Relaxed crystal structures

CoBr2 (P-3m1), relaxed in r2SCAN:
{"group": "P-3m1", "cell": {"a": 3.746, "c": 6.346}, "sites": [["Co", "1a", 0, 0, 0], ["Br", "2d", "1/3", "2/3", 0.2244]]}

LaBr (R-3m), relaxed in r2SCAN:
{"group": "R-3m", "cell": {"a": 4.125, "c": 30.664}, "sites": [["La", "6c", 0, 0, 0.1183], ["Br", "6c", 0, 0, 0.3884]]}

LaCo8Br (P-3), relaxed in r2SCAN:
{"group": "P-3", "cell": {"a": 4.239, "c": 21.071}, "sites": [["Co", "6g", 0.3352, -0.0005, 0.0478], ["Co", "6g", 0.6745, 0.0005, 0.1449], ["Co", "2d", "1/3", "2/3", 0.2351], ["Co", "2d", "1/3", "2/3", 0.7621], ["La", "2c", 0, 0, 0.3283], ["Br", "2d", "1/3", "2/3", 0.4201]]}

Ca2Co15Br2 (P-3), relaxed in r2SCAN:
{"group": "P-3", "cell": {"a": 4.247, "c": 19.857}, "sites": [["Co", "1a", 0, 0, 0], ["Co", "2d", "1/3", "2/3", 0], ["Co", "6g", 0.3326, -0.0001, 0.1031], ["Co", "6g", 0.6607, 0.0006, 0.2044], ["Ca", "2c", 0, 0, 0.3359], ["Br", "2d", "1/3", "2/3", 0.4142]]}

Th2Co15Br2 (P-3), relaxed in r2SCAN:
{"group": "P-3", "cell": {"a": 4.265, "c": 19.887}, "sites": [["Co", "1a", 0, 0, 0], ["Co", "2d", "1/3", "2/3", -0.0001], ["Co", "6g", 0.3313, 0.0001, 0.1026], ["Co", "6g", 0.6594, 0.0003, 0.2047], ["Th", "2c", 0, 0, 0.3192], ["Br", "2d", "1/3", "2/3", 0.4166]]}

Ac2Co15Br2 (P-3), relaxed in r2SCAN:
{"group": "P-3", "cell": {"a": 4.288, "c": 20.597}, "sites": [["Co", "1a", 0, 0, 0], ["Co", "2d", "1/3", "2/3", 0], ["Co", "6g", 0.3308, 0, 0.0985], ["Co", "6g", 0.6559, 0.0004, 0.1973], ["Ac", "2c", 0, 0, 0.3212], ["Br", "2d", "1/3", "2/3", 0.4189]]}

La2Mn2Co13Br2 (P321), relaxed in r2SCAN:
{"group": "P321", "cell": {"a": 4.317, "c": 20.04}, "sites": [["Co", "3e", 0.3294, 0, 0], ["Mn", "2c", 0, 0, 0.1077], ["Co", "2d", "1/3", "2/3", 0.1017], ["Co", "2d", "1/3", "2/3", 0.8982], ["Co", "6g", 0.6468, -0.0005, 0.2056], ["La", "2c", 0, 0, 0.3242], ["Br", "2d", "1/3", "2/3", 0.4167]]}

La2Co15Br2 (P-3), relaxed in r2SCAN:
{"group": "P-3", "cell": {"a": 4.276, "c": 20.042}, "sites": [["Co", "1a", 0, 0, 0], ["Co", "2d", "1/3", "2/3", 0], ["Co", "6g", 0.3311, 0.0001, 0.1014], ["Co", "6g", 0.6583, 0.0004, 0.2029], ["La", "2c", 0, 0, 0.323], ["Br", "2d", "1/3", "2/3", 0.4164]]}

La2Co15Br2 (P-3), relaxed in PBE:
{"group": "P-3", "cell": {"a": 4.295, "c": 20.557}, "sites": [["Co", "1a", 0, 0, 0], ["Co", "2d", "1/3", "2/3", -0.0001], ["Co", "6g", 0.3316, 0.0002, 0.0991], ["Co", "6g", 0.6587, 0.0003, 0.1972], ["La", "2c", 0, 0, 0.312], ["Br", "2d", "1/3", "2/3", 0.4032]]}
